Relaxed structures: amorphous Si33As9Te58

A learned potential made each cell by melting and quenching, and DFT then relaxed it at 0 K.

A cell of the glass, with its volume free (As8Si32Te56), relaxed in r2SCAN+rVV10:
96
Lattice="14.8141 0 0 0 14.8141 0 0 0 14.8141" pbc="T T T"
Te 6.56 0.303 0.136
Te 1.771 5.823 0.428
Te 6.149 5.919 0.677
Si 11.577 10.435 0.711
Te 3.498 9.222 0.936
Te 13.862 9.339 0.982
Te 6.806 11.434 1.13
Si 5.085 13.316 1.153
Te 10.313 14.285 1.204
Te 1.305 1.691 1.354
Si 11.229 6.823 1.381
Te 9.72 8.908 1.529
Te 14.191 13.333 1.7
Si 11.841 12.433 1.914
As 9.996 4.865 2.156
As 11.848 3.188 2.259
Te 4.88 3.114 2.444
Te 6.474 7.547 2.865
Te 13.136 7.479 2.923
Si 3.188 1.375 3.079
Te 3.828 13.73 3.31
Te 1.028 10.249 3.876
Si 14.234 12.2 3.946
As 13.426 4.136 3.976
Te 2.293 6.464 4.006
Te 10.702 1.619 4.113
Te 11.786 11.693 4.31
Te 7.04 0.447 4.446
Si 4.791 6.483 4.403
Si 5.326 4.233 4.683
Te 7.798 4.297 5.122
Te 11.507 5.634 5.111
As 4.819 10.007 5.079
Te 8.252 12.848 5.113
Te 13.251 1.842 5.211
Te 2.464 1.53 5.53
Te 8.751 9.107 5.6
Si 6.917 10.837 5.973
Te 0.092 13.376 6.067
Si 1.361 11.188 6.181
Si 7.453 2.111 6.323
Si 4.083 3.235 6.437
As 5.031 7.798 6.374
As 2.61 7.154 6.573
Te 13.805 8.093 6.593
Te 3.75 11.684 6.764
As 0.328 4.279 7.089
Si 2.653 4.884 7.476
Te 9.556 1.647 7.581
Te 11.572 4.974 7.742
Si 0.43 9.768 7.827
As 5.864 2.605 8.004
Si 13.849 6.044 8.107
Si 8.357 8.87 8.098
Te 6.82 10.828 8.51
Te 5.923 0.032 8.721
Te 7.267 6.687 8.762
Te 1.729 0.982 9.074
Si 0.103 2.897 9.054
Te 12.663 1.696 9.349
Te 2.248 8.816 9.285
Si 8.349 0.388 9.434
Te 14.021 11.355 9.403
Te 10.447 8.825 9.495
Te 3.216 4.809 9.939
Te 9.845 13.196 9.913
Si 9.096 6.907 10.473
Te 3.094 12.588 10.533
Te 14.148 6.409 10.594
Si 1.314 10.767 10.599
Si 0.832 4.394 10.712
Te 10.261 4.702 10.828
Si 1.457 0.992 11.624
Si 12.707 0.807 11.747
Te 8.531 1.441 11.771
Te 6.523 12.143 11.935
Si 10.475 14.626 11.946
Te 4.237 7.57 12.25
Te 14.588 13.997 12.316
Te 3.864 0.732 12.372
Si 0.667 3.02 12.611
Si 4.137 11.741 12.676
Te 8.197 7.342 12.778
Te 0.795 10.001 12.908
Te 11.213 11.114 13.115
Si 9.962 5.572 13.16
Te 13.045 2.798 13.296
Te 4.298 3.306 13.33
Si 3.278 9.642 13.28
Si 9.934 13.216 13.757
Te 12.163 6.575 13.887
Si 7.588 12.957 14.061
Si 2.067 3.439 14.47
Te 9.222 3.712 14.705
Si 3.971 6.979 14.699
Te 3.002 12.765 14.696

A cell of the glass, with its volume free (As10Si33Te58), relaxed in r2SCAN+rVV10:
101
Lattice="15.0948 0 0 0 15.0948 0 0 0 15.0948" pbc="T T T"
Te 8.131 12.977 0.03
Te 10.817 9.88 0.308
Te 14.796 13.26 0.392
Te 14.566 4.715 1.736
As 14.432 9.377 1.662
Te 11.263 13.949 1.707
Te 7.992 1.868 1.907
Te 4.277 14.583 2.121
Si 11.097 11.497 2.208
Si 1.61 9.802 2.336
Te 5.533 10.521 2.341
Si 7.511 12.135 2.321
Te 0.558 0.77 2.627
Te 3.347 3.981 2.786
Te 2.651 7.588 2.96
Si 13.984 2.621 3.102
Te 10.662 4.937 3.217
Si 6.283 0.589 3.277
Te 11.652 1.971 3.282
Te 6.763 5.595 3.375
Te 13.31 11.027 3.359
Si 4.311 12.384 3.521
Si 8.485 3.742 3.573
As 9.288 11.124 3.717
Te 9.675 7.7 3.88
Te 1.883 11.771 3.93
Si 1.98 2.307 4.027
Si 7.166 13.687 4.051
Te 12.348 7.914 4.507
Si 5.088 4.196 4.627
Si 5.488 1.919 5.023
Te 9.466 13.468 5.007
Te 15.092 3.228 5.442
Te 1.65 7.049 5.459
As 5.401 13.072 5.538
Si 3.324 1.555 5.769
Te 13.334 14.224 5.794
Si 8.689 3.385 5.9
Te 6.181 10.707 6.336
Si 0.007 0.745 6.496
Te 12.466 5.889 6.488
Te 2.224 14.537 6.451
Te 13.753 9.598 6.742
Te 7.238 1.428 6.819
Si 4.595 4.913 6.821
As 8.135 5.596 6.769
Te 10.754 2.485 7.026
Te 3.86 7.309 7.09
Te 2.89 3.221 7.627
Te 9.963 10.525 7.843
Si 13.485 7.496 8.156
Si 13.085 14.217 8.34
As 6.4 4.993 8.416
Si 7.524 11.071 8.474
Te 0.31 10.763 8.679
Te 14.513 1.15 8.906
Te 9.612 5.853 8.938
Si 9.506 3.352 9.089
Te 10.7 14.311 9.095
As 7.107 2.733 9.275
Te 0.446 6.475 9.307
Te 3.73 11.881 9.399
Si 13.507 12.173 9.449
Te 6.854 8.934 9.662
Si 11.143 11.868 9.661
Te 7.454 13.371 9.662
Te 12.132 8.42 10.136
Te 3.299 0.791 10.471
Te 13.72 4.633 10.606
Si 4.881 10.084 10.82
Te 11.045 2.437 10.915
Te 3.375 4.688 11.068
Si 3.994 13.588 11.234
Te 2.818 8.741 11.253
Te 14.373 12.789 11.742
Si 12.342 6.559 11.805
Te 10.136 11.29 11.939
Si 6.161 13.175 11.882
As 8.206 0.589 12.175
Te 9.874 6.231 12.268
Si 3.942 6.81 12.457
Si 2.114 0.68 12.711
Te 14.664 1.179 12.729
Te 7.559 3.063 12.72
Si 9.969 3.778 12.752
As 13.973 10.41 12.85
Si 14.883 3.67 12.868
Te 6.264 7.145 12.951
Te 5.95 10.93 12.956
Si 2.098 4.202 13.172
Te 2.695 13.429 13.399
As 6.561 14.721 13.608
Si 11.961 11.383 13.706
Te 13.311 6.968 14.101
Te 3.068 2.248 14.432
Te 2.372 6.32 14.44
As 12.408 13.667 14.45
Si 13.409 4.487 14.56
Te 11.31 3.067 14.783
Si 15.09 10.829 14.941
Te 2.45 10.154 15.071

A cell of the glass, with its volume free (As8Si32Te56), relaxed in r2SCAN+rVV10:
96
Lattice="14.8529 0 0 0 14.8529 0 0 0 14.8529" pbc="T T T"
Te 2.232 8.107 0.317
Te 5.402 12.074 0.451
Si 1.904 13.852 0.531
Te 0.017 0.609 0.962
Te 1.934 4.182 1.075
Te 8.84 2.967 1.645
Te 4.782 1.298 1.766
Te 12.609 11.188 2.045
Te 10.706 0.95 2.318
Si 4.887 13.716 2.366
Te 6.469 9.337 2.599
Si 2.642 13.149 2.714
Te 14.123 7.632 2.829
Te 8.674 12.27 2.898
Te 13.427 3.776 2.955
Te 2.652 10.604 3.018
Te 9.998 6.968 3.363
Si 9.016 4.633 3.535
Te 6.599 5.275 3.459
Te 3.24 6.646 3.714
Te 12.925 13.432 3.666
Si 7.566 7.606 3.927
Si 13.63 9.867 3.924
Si 6.538 13.139 3.926
Si 9.495 14.319 4.142
Si 11.789 2.385 4.193
As 1.542 14.311 4.505
Si 0.925 7.01 4.624
Si 0.844 10.516 4.823
Te 0.406 2.943 5.028
Te 5.361 11.084 5.098
Te 7.408 0.249 5.301
Te 9.912 3.344 5.522
As 11.178 13.62 5.657
As 3.497 0.246 5.851
Te 12.112 9.793 5.945
Te 12.791 0.891 6.003
Te 4.952 3.654 6.039
Si 1.41 12.436 6.014
Si 0.397 5.246 6.068
Si 3.859 5.932 6.09
Si 7.311 8.074 6.244
As 1.232 8.685 6.291
Si 3.685 12.792 6.539
Te 7.677 10.56 6.747
Te 13.012 5.976 6.913
Te 8.949 6.404 7.192
Te 5.004 7.887 7.233
Si 13.861 8.392 7.163
Te 1.772 1.405 7.576
As 2.092 5.592 7.702
Si 3.207 3.49 7.855
Te 14.572 12.882 7.856
Te 7.843 2.882 8.542
Te 4.808 12.15 8.677
Te 5.72 1.314 9.292
Te 10.38 8.718 9.552
Si 8.903 6.669 9.736
Te 13.998 8.821 9.672
Te 1.728 9.739 9.895
Si 1.065 12.176 9.925
Te 4.258 3.507 10.124
Te 11.441 12.189 10.15
Te 3.108 13.597 10.313
Te 10.177 0.786 10.522
Te 14.554 3.89 10.668
As 10.402 5.023 10.696
As 6.711 6.921 10.664
Si 9.037 3.031 10.792
Te 7.47 11.194 10.83
Si 9.842 10.55 11.199
Te 14.338 0.394 11.347
Te 2.317 5.973 11.935
Si 6.89 8.996 11.922
Si 14.81 12.809 11.922
Si 11.975 0.582 12.326
Si 12.711 11.934 12.327
Te 4.531 9.673 12.387
Te 7.264 3.172 12.585
Si 7.39 5.692 12.613
Te 2.731 1.859 12.824
Si 14.015 3.631 13.029
Te 9.864 6.231 12.956
Si 3.853 7.452 13.339
Te 12.524 9.613 13.3
Te 5.526 13.96 13.318
As 10.051 10.595 13.572
Te 11.75 2.675 13.691
Te 1.375 11.906 13.844
Te 11.642 13.551 13.97
Te 13.626 5.895 14.144
Te 8.136 8.923 14.168
Si 1.264 5.974 14.278
Si 0.838 2.525 14.359
Si 3.669 0.314 14.528
Te 5.795 6.259 14.521

A cell of the glass, with its volume free (As10Si33Te59), relaxed in r2SCAN+rVV10:
102
Lattice="15.1444 0 0 0 15.1444 0 0 0 15.1444" pbc="T T T"
Te 15.018 3.039 0.089
Te 3.401 1.803 0.726
Te 9.757 8.783 0.704
Si 11.878 5.269 1.485
As 4.123 7.27 1.582
Te 13.463 7.264 1.594
As 5.517 5.243 1.902
Si 6.087 8.556 2.028
Te 6.186 11.114 2.029
Te 2.818 12.743 2.02
Si 0.309 13.345 2.161
Te 12.452 2.986 2.39
Si 3.775 3.682 2.428
Te 13.867 11.531 2.493
Te 9.771 6.224 2.602
Te 1.591 4.961 2.667
Te 8.862 10.745 2.702
Te 0.168 0.41 3.445
Si 2.859 6.998 3.6
Te 5.552 0.199 3.908
Te 1.363 9.008 3.921
Te 10.1 0.675 4.208
Si 5.911 5.689 4.21
Te 7.231 7.887 4.2
Si 3.541 13.821 4.195
Si 4.517 2.476 4.358
Si 11.423 2.787 4.672
Te 11.526 8.738 4.916
Te 6.698 3.496 5.22
Te 9.945 4.85 5.248
Te 13.997 5.328 5.253
Si 1.851 15.135 5.281
Te 0.292 12.15 5.472
Te 4.418 11.909 5.615
Te 3.959 6.225 5.715
Si 2.273 10.601 5.78
Te 11.962 12.805 5.904
Te 2.609 2.311 6.009
Si 11.865 6.466 6
Te 7.938 12.786 6.075
Si 9.962 14.276 6.253
Te 13.22 2.978 6.451
Te 14.528 8.578 7.301
Si 10.899 8.998 7.372
Te 1.036 14.073 7.401
Te 5.278 0.345 7.807
As 1.743 7.522 7.842
Te 8.454 8.395 7.751
Si 2.49 9.768 8.004
Te 11.771 11.273 8.223
Si 7.371 14.118 8.151
Te 9.532 0.282 8.45
As 11.897 6.998 8.355
Te 4.987 9.803 8.685
Te 9.446 6.213 9.147
Te 14.325 1.789 9.58
Te 0.093 4.973 9.559
Te 1.122 11.031 9.713
Si 14.865 8.93 9.795
Te 5.578 6.282 9.954
As 7.465 12.823 10.142
Si 4.841 0.337 10.283
As 1.3 7.247 10.296
Si 5.395 11.61 10.467
Te 3.369 13.376 10.589
As 3.328 2.139 10.699
Te 12.685 9.388 11.02
Te 6.727 4.024 11.061
Te 10.78 2.78 11.18
Te 14.15 13.559 11.342
Te 7.834 9.486 11.459
Te 6.902 14.909 11.628
Si 14.879 0.81 11.749
Si 14.628 4.508 11.931
Si 6.038 7.755 11.973
Si 4.685 3.21 12.347
Te 10.592 12.021 12.417
As 1.992 1.171 12.551
Si 12.58 3.6 12.739
Si 5.057 11.033 12.745
Te 3.852 8.824 12.751
Si 1.197 3.365 13.1
As 9.702 1.488 13.189
Te 0.078 6.679 13.169
Te 3.16 4.977 13.295
Te 10.869 6.919 13.301
Te 3.595 13.03 13.392
Si 13.422 9.739 13.466
Si 13.583 1.697 13.561
Si 7.103 10.445 13.726
Si 14.288 12.588 13.668
Te 7.083 6.341 13.796
Te 0.629 10.511 13.764
Si 13.142 7.574 14.249
Te 8.53 12.479 14.174
Te 11.729 0.292 14.428
Te 5.692 1.974 14.355
Si 11.298 4.687 14.425
As 12.245 11.563 14.443
Te 9.161 3.448 14.862
Te 0.081 14.456 15.027
Si 7.303 8.509 15.128

A cell of the glass, with its volume free (As8Si33Te57), relaxed in r2SCAN+rVV10:
98
Lattice="15.0224 0 0 0 15.0224 0 0 0 15.0224" pbc="T T T"
Te 7.932 10.95 0.23
Si 6.083 12.726 0.201
Te 15.019 11.761 0.452
Te 3.735 11.899 0.732
Te 3.372 5.616 1.101
Si 11.699 8.823 1.066
Te 1.259 2.01 1.497
As 9.757 7.411 1.493
Te 13.65 7.332 1.736
Si 8.904 0.425 1.779
Te 10.817 3.561 1.909
Te 6.524 3.887 1.912
Te 12.632 0.227 2.028
Te 11.486 11.035 2.262
Te 6.559 14.293 2.305
Si 8.519 2.595 2.553
Te 5.891 8.809 2.553
Si 13.982 11.097 2.608
Si 2.586 3.797 2.691
Te 2.112 9.199 2.811
As 10.475 14.26 3.142
Si 10.252 5.631 3.155
Si 8.131 7.907 3.208
Si 2.857 6.834 3.256
Si 14.693 9.004 3.303
As 4.153 2.459 3.948
Te 7.552 12.084 3.862
Te 1.156 5.245 4.238
Te 14.94 12.789 4.207
As 8.178 5.797 4.353
Te 4.922 7.225 4.667
Te 9.441 9.371 4.754
Te 8.436 2.162 5.019
Te 11.879 6.037 5.038
Si 10.584 0.774 5.075
Te 1.951 1.492 5.312
Te 12.782 1.674 5.455
Si 9.693 7.074 5.794
Te 14.163 9.014 5.765
Te 4.68 4.11 5.974
Si 0.592 11.101 6.015
Si 7.901 13.103 6.157
Te 11.589 12.338 6.333
Te 3.094 10.794 6.397
Si 9.92 14.204 6.659
Te 5.898 14.439 6.878
Si 2.866 2.856 7.21
Te 7.806 11.012 7.612
Te 0.37 6.044 7.834
Si 9.742 7.331 8.149
Si 10.289 11.182 8.145
Te 7.445 3.54 8.247
Te 0.014 12.058 8.275
Si 1.837 4.266 8.788
Te 11.453 9.06 8.804
Si 2.394 11.292 8.8
Te 3.86 1.393 9.027
Te 7.444 7.798 9.047
Si 9.529 14.561 9.008
Te 10.97 5.376 9.107
Te 7.015 14.532 9.416
Te 4.015 5.401 9.509
Si 5.394 3.276 9.693
Te 2.906 9.137 10.022
Te 14.862 1.05 10.141
Te 10.631 12.604 10.181
Te 3.221 13.148 10.344
Te 10.43 1.425 10.456
Si 8.499 3.05 10.477
Te 0.132 6.974 10.461
Si 0.819 3.306 10.771
Si 9.412 5.091 11.084
As 7.517 6.544 11.345
Te 6.973 11.261 11.274
Te 13.858 4.737 11.448
Te 14.857 11.2 11.781
Te 6.436 2.768 11.941
Si 4.83 12.26 12.116
Si 1.913 9.876 12.254
Si 14.339 0.47 12.541
Te 2.658 3.517 12.587
As 8.862 8.123 12.734
Te 12.585 13.708 12.873
Si 7.075 9.64 13.224
As 5.998 14.084 13.235
Te 10.362 4.866 13.442
Si 3.734 10.716 13.506
Te 4.891 8.467 13.628
Te 11.901 9.202 13.592
Te 1.423 14.538 13.58
Te 0.926 8.021 13.69
Te 13.202 2.327 13.845
Si 14.292 9.946 13.897
Te 9.342 0.317 14.329
Si 2.471 1.647 14.304
As 8.52 6.419 14.545
Si 11.853 0.308 14.659
Te 4.88 0.997 14.844

A cell of the glass, with its volume free (As10Si33Te59), relaxed in r2SCAN+rVV10:
102
Lattice="15.1769 0 0 0 15.1769 0 0 0 15.1769" pbc="T T T"
Te 6.849 7.372 0.084
Te 14.942 9.782 0.118
Te 2.319 13.338 0.072
Te 8.046 3.122 0.169
Te 12.814 14.32 0.358
Te 0.135 5.614 0.626
Si 7.399 13.807 0.56
As 11.03 6.183 0.756
Te 7.467 11.288 0.784
As 3.971 3.813 1.087
Si 9.881 4.273 1.56
As 9.309 14.848 1.607
Te 5.562 0.039 1.702
Te 0.749 1.157 1.718
Si 7.665 1.368 2.084
Te 11.573 2.545 2.268
Si 6.637 6.395 2.399
Si 2.341 2.885 2.605
Te 4.245 5.786 2.833
Si 11.145 7.348 2.86
Te 10.083 9.657 2.996
Si 8.317 4.89 3.183
Te 5.289 10.209 3.26
Te 0.651 4.511 3.533
Te 13.485 7.279 3.574
Te 9.072 13.441 3.793
Te 1.518 8.936 3.924
Si 6.544 8.119 3.957
Te 11.9 13.207 3.964
Te 7.557 2.718 4.227
Te 2.731 12.785 4.528
Te 3.454 2.295 4.818
Te 9.768 6.215 4.844
Si 8.63 8.613 4.769
Si 3.358 10.382 4.854
As 12.818 9.418 5.309
Te 15.171 12.606 5.354
Si 15.123 10.068 5.535
Si 1.934 4.179 5.707
Te 5.805 6.652 5.841
Te 13.053 3.522 6.356
Te 12.069 12.052 6.427
Te 6.944 0.279 7.026
Te 2.609 6.172 6.977
Te 8.345 9.72 7.011
As 0.373 1.098 7.218
Si 0.269 3.467 7.173
Te 4.025 10.17 7.302
Si 6.036 8.602 7.411
As 9.246 3.313 7.537
Te 11.197 15.08 7.64
Te 13.026 8.263 7.674
Te 2.903 0.684 7.949
Te 0.449 9.26 7.897
Si 7.253 2.332 8.45
Te 5.342 3.972 8.437
Te 9.222 5.666 8.703
Si 12.782 2.81 8.795
Te 0.61 5.197 8.993
As 14.098 0.764 9.231
As 10.58 2.033 9.178
Si 7.103 14.347 9.307
Te 1.222 12.753 9.351
Si 6.882 5.567 9.647
Te 5.114 12.895 9.641
Te 5.728 7.804 9.774
Te 8.847 12.597 9.849
Si 11.078 13.725 9.787
Te 12.527 11.673 10.129
Si 2.021 15.036 10.137
Te 13.125 4.667 10.369
Te 7.295 1.255 10.749
As 0.619 1.609 10.875
Te 1.224 9.31 11.321
Te 11.737 0.272 11.629
Si 0.987 11.819 11.664
Te 4.048 14.739 11.77
Te 6.941 4.854 12.096
Te 7.969 9.647 12.224
Te 11.993 8.465 12.343
Si 13.877 12.077 12.252
Te 9.537 5.667 12.601
Te 2.4 3.724 12.773
Te 4.418 10.644 12.867
Si 2.874 12.642 12.917
Si 15.1 0.768 13.011
Te 14.886 6.253 13.115
Si 13.488 14.246 13.087
Te 7.426 13.826 13.194
Si 6.749 11.418 13.545
Si 1.03 8.316 13.646
Te 9.834 1.447 13.663
Te 13.642 2.726 13.734
Si 9.994 9.222 13.686
Si 13.097 10.363 13.667
As 3.626 1.654 13.896
Te 3.303 7.503 14.45
Si 1.689 0.544 14.614
Si 9.293 7.202 14.664
Si 2.467 5.107 14.903
Te 11.006 11.207 14.881
Si 11.973 1.511 15.135
